Relaxed structures from a DFT study of the ligand transfer F* + HBr → Br* + HF, which hands Br to a top Ca atom (originally bonded to 7 F) on CaF2(111)

They can include metastable forms and reference structures, such as a clean host or a free molecule. Learned potentials proposed many of the starting structures, and made any amorphous part.

A slab (36 Ca and 72 F atoms), relaxed in r2SCAN+rVV10 with the first 24 atoms held:
108
Lattice="13.2681 0 0 6.634 11.4905 0 0 0 25" pbc="T T F"
F -0.001 0 6.001
F 6.634 0 6
F 3.317 1.915 6
F 9.951 1.915 6.002
F 6.633 3.83 6.001
F 13.267 3.83 6.002
F 3.317 5.744 6
F 9.951 5.745 6
F 6.634 7.66 6.001
F 13.268 7.66 6.001
F 9.951 9.575 6.001
F 16.585 9.576 6.002
Ca 2.211 -0.001 6.802
Ca 8.845 0 6.802
Ca 5.528 1.914 6.802
Ca 12.162 1.915 6.802
Ca 2.211 3.83 6.802
Ca 8.845 3.83 6.802
Ca 5.528 5.745 6.802
Ca 12.162 5.745 6.802
Ca 8.845 7.66 6.802
Ca 15.479 7.66 6.802
Ca 5.528 9.575 6.802
Ca 12.162 9.575 6.802
F 4.422 0 7.591
F 11.057 -0.001 7.592
F 1.107 1.915 7.592
F 7.74 1.915 7.592
F 4.423 3.829 7.592
F 11.055 3.83 7.592
F 7.74 5.745 7.591
F 14.373 5.745 7.591
F 4.422 7.66 7.591
F 11.056 7.66 7.591
F 7.739 9.575 7.591
F 14.373 9.575 7.592
F 2.211 -0.001 9.134
F 8.846 0 9.135
F 5.528 1.914 9.135
F 12.162 1.915 9.135
F 2.211 3.83 9.135
F 8.845 3.83 9.135
F 5.528 5.745 9.135
F 12.162 5.745 9.135
F 8.845 7.659 9.134
F 15.479 7.66 9.135
F 5.529 9.575 9.135
F 12.162 9.575 9.135
Ca 4.422 -0.001 9.924
Ca 11.057 0 9.924
Ca 1.106 1.915 9.924
Ca 7.74 1.915 9.924
Ca 4.423 3.83 9.924
Ca 11.057 3.83 9.924
Ca 7.739 5.745 9.924
Ca 14.373 5.745 9.924
Ca 4.422 7.66 9.924
Ca 11.057 7.66 9.924
Ca 7.74 9.575 9.924
Ca 14.374 9.575 9.924
F 0 0 10.712
F 6.634 0 10.712
F 3.317 1.914 10.713
F 9.951 1.914 10.713
F 6.634 3.83 10.713
F 13.268 3.83 10.713
F 3.317 5.744 10.713
F 9.951 5.745 10.713
F 6.634 7.66 10.713
F 13.268 7.66 10.713
F 9.95 9.574 10.712
F 16.586 9.575 10.713
F 4.422 -0.001 12.255
F 11.058 0 12.256
F 1.105 1.914 12.256
F 7.74 1.915 12.256
F 4.422 3.83 12.256
F 11.057 3.83 12.256
F 7.74 5.745 12.256
F 14.374 5.745 12.256
F 4.422 7.66 12.256
F 11.056 7.659 12.256
F 7.74 9.574 12.256
F 14.374 9.575 12.256
Ca 0 -0.001 13.045
Ca 6.634 -0.001 13.045
Ca 3.317 1.914 13.045
Ca 9.951 1.914 13.045
Ca 6.634 3.829 13.045
Ca 13.269 3.83 13.046
Ca 3.317 5.745 13.046
Ca 9.951 5.744 13.045
Ca 6.634 7.66 13.045
Ca 13.268 7.66 13.045
Ca 9.951 9.575 13.046
Ca 16.585 9.575 13.045
F 8.845 0 13.843
F 5.529 1.914 13.842
F 12.162 1.914 13.844
F 2.211 3.83 13.843
F 8.846 3.829 13.843
F 5.528 5.745 13.843
F 12.163 5.745 13.844
F 8.845 7.659 13.844
F 15.48 7.659 13.844
F 5.529 9.575 13.843
F 12.162 9.575 13.843
F 8.846 11.489 13.843

A slab (1 Br, 36 Ca, 72 F and 1 H atoms), relaxed in r2SCAN+rVV10 with the first 24 atoms held:
110
Lattice="13.2681 0 0 6.634 11.4905 0 0 0 25" pbc="T T F"
F -0.001 0 6.001
F 6.634 0 6
F 3.317 1.915 6
F 9.951 1.915 6.002
F 6.633 3.83 6.001
F 13.267 3.83 6.002
F 3.317 5.744 6
F 9.951 5.745 6
F 6.634 7.66 6.001
F 13.268 7.66 6.001
F 9.951 9.575 6.001
F 16.585 9.576 6.002
Ca 2.211 -0.001 6.802
Ca 8.845 0 6.802
Ca 5.528 1.914 6.802
Ca 12.162 1.915 6.802
Ca 2.211 3.83 6.802
Ca 8.845 3.83 6.802
Ca 5.528 5.745 6.802
Ca 12.162 5.745 6.802
Ca 8.845 7.66 6.802
Ca 15.479 7.66 6.802
Ca 5.528 9.575 6.802
Ca 12.162 9.575 6.802
F 11.057 0.003 7.589
F 1.109 1.905 7.591
F 7.739 1.916 7.587
F 4.418 3.827 7.586
F 11.059 3.841 7.608
F 7.736 5.745 7.588
F 14.369 5.745 7.592
F 11.059 7.649 7.607
F 17.687 7.662 7.586
F 7.74 9.573 7.587
F 14.377 9.585 7.592
F 11.057 11.487 7.589
F 8.859 0.029 9.143
F 5.529 1.907 9.128
F 12.157 1.929 9.133
F 8.848 3.831 9.134
F 15.472 3.828 9.13
F 5.516 5.745 9.125
F 8.849 7.658 9.135
F 15.472 7.662 9.13
F 12.156 9.56 9.133
F 18.797 9.583 9.127
F 8.859 11.462 9.141
F 12.166 5.745 9.162
Ca 11.063 0.018 9.924
Ca 1.111 1.901 9.91
Ca 7.741 1.923 9.922
Ca 4.415 3.822 9.912
Ca 7.721 5.745 9.912
Ca 14.375 5.745 9.922
Ca 17.683 7.668 9.912
Ca 7.741 9.567 9.922
Ca 14.379 9.589 9.91
Ca 11.063 11.472 9.923
Ca 11.059 3.858 9.961
Ca 11.059 7.631 9.962
F 13.265 0.008 10.693
F 3.321 1.899 10.694
F 6.621 3.823 10.692
F 13.275 3.802 10.722
F 9.902 5.745 10.734
F 16.579 5.745 10.704
F 6.621 7.667 10.691
F 13.276 7.687 10.722
F 16.589 9.591 10.694
F 13.265 11.48 10.692
F 9.982 1.978 10.765
F 9.981 9.512 10.764
F 11.06 0.015 12.246
F 1.138 1.881 12.242
F 7.72 1.886 12.224
F 4.401 3.815 12.23
F 7.644 5.745 12.241
F 14.355 5.744 12.233
F 17.671 7.674 12.23
F 7.72 9.601 12.224
F 14.406 9.61 12.242
F 11.06 11.475 12.245
F 11.135 4.001 12.395
F 11.137 7.487 12.396
Ca 6.643 0.014 13.037
Ca 3.334 1.883 13.037
Ca 6.577 3.809 13.028
Ca 13.357 3.755 13.04
Ca 16.577 5.745 13.039
Ca 6.578 7.679 13.028
Ca 13.358 7.733 13.04
Ca 16.602 9.607 13.037
Ca 6.643 11.476 13.037
Ca 9.955 1.938 13.076
Ca 9.743 5.743 13.115
Ca 9.955 9.551 13.075
F 8.743 3.77 13.743
F 8.746 7.718 13.746
F 8.858 0.022 13.841
F 5.516 1.9 13.834
F 12.188 1.907 13.803
F 2.246 3.803 13.821
F 5.481 5.744 13.825
F 15.515 7.686 13.82
F 12.187 9.582 13.803
F 18.785 9.589 13.834
F 8.858 11.466 13.84
F 12.858 5.749 14.315
H 12.026 5.738 15.033
Br 10.557 5.717 15.94

A slab (1 Br, 36 Ca and 71 F atoms), relaxed in r2SCAN+rVV10 with the first 24 atoms held:
108
Lattice="13.2681 0 0 6.634 11.4905 0 0 0 25" pbc="T T F"
F -0.001 0 6.001
F 6.634 0 6
F 3.317 1.915 6
F 9.951 1.915 6.002
F 6.633 3.83 6.001
F 13.267 3.83 6.002
F 3.317 5.744 6
F 9.951 5.745 6
F 6.634 7.66 6.001
F 13.268 7.66 6.001
F 9.951 9.575 6.001
F 16.585 9.576 6.002
Ca 2.211 -0.001 6.802
Ca 8.845 0 6.802
Ca 5.528 1.914 6.802
Ca 12.162 1.915 6.802
Ca 2.211 3.83 6.802
Ca 8.845 3.83 6.802
Ca 5.528 5.745 6.802
Ca 12.162 5.745 6.802
Ca 8.845 7.66 6.802
Ca 15.479 7.66 6.802
Ca 5.528 9.575 6.802
Ca 12.162 9.575 6.802
F 4.425 0.005 7.59
F 1.107 1.913 7.588
F 7.74 1.916 7.588
F 4.423 3.831 7.589
F 11.059 3.825 7.591
F 14.372 5.744 7.588
F 7.743 5.75 7.6
F 11.05 7.66 7.599
F 17.684 7.66 7.59
F 7.743 9.57 7.599
F 14.372 9.576 7.588
F 17.691 11.488 7.589
F 8.845 0 9.13
F 5.538 1.931 9.136
F 12.172 1.898 9.135
F 2.211 3.83 9.13
F 8.845 3.834 9.133
F 5.532 5.747 9.132
F 12.159 5.747 9.133
F 15.46 7.66 9.136
F 5.533 9.572 9.133
F 12.158 9.572 9.132
F 8.845 11.485 9.133
F 8.845 7.661 9.156
Ca 4.429 0.012 9.913
Ca 1.111 1.907 9.92
Ca 7.745 1.922 9.92
Ca 4.426 3.839 9.92
Ca 11.063 3.818 9.913
Ca 14.365 5.743 9.92
Ca 7.745 5.756 9.942
Ca 11.044 7.66 9.943
Ca 17.677 7.66 9.913
Ca 7.746 9.565 9.942
Ca 14.364 9.577 9.92
Ca 17.694 11.481 9.92
F 6.636 0.005 10.698
F 3.319 1.921 10.698
F 9.954 1.909 10.699
F 13.271 3.823 10.698
F 6.651 3.86 10.735
F 9.966 5.718 10.72
F 16.579 5.745 10.699
F 6.603 7.659 10.722
F 13.233 7.661 10.736
F 9.967 9.602 10.722
F 16.578 9.575 10.698
F 6.651 11.461 10.735
F 4.449 0.046 12.247
F 1.112 1.913 12.241
F 7.745 1.917 12.24
F 4.421 3.835 12.241
F 11.082 3.785 12.246
F 14.368 5.74 12.24
F 17.638 7.66 12.246
F 14.369 9.579 12.242
F 17.689 11.483 12.241
F 7.786 5.824 12.303
F 10.964 7.659 12.303
F 7.786 9.495 12.302
Ca 6.652 0.024 13.037
Ca 3.328 1.943 13.037
Ca 9.962 1.886 13.038
Ca 13.286 3.806 13.037
Ca 16.554 5.741 13.037
Ca 16.555 9.578 13.036
Ca 6.644 3.848 13.058
Ca 10.007 5.646 13.059
Ca 6.52 7.66 13.059
Ca 13.246 7.66 13.058
Ca 10.007 9.674 13.06
Ca 6.644 11.472 13.057
F 2.224 0.042 13.811
F 8.845 0 13.838
F 5.544 1.941 13.839
F 12.177 1.889 13.839
F 2.211 3.83 13.838
F 8.857 3.787 13.811
F 5.485 5.735 13.811
F 12.193 5.713 13.811
F 15.449 7.659 13.838
F 12.192 9.607 13.81
F 18.753 9.586 13.811
Br 8.846 7.658 14.904
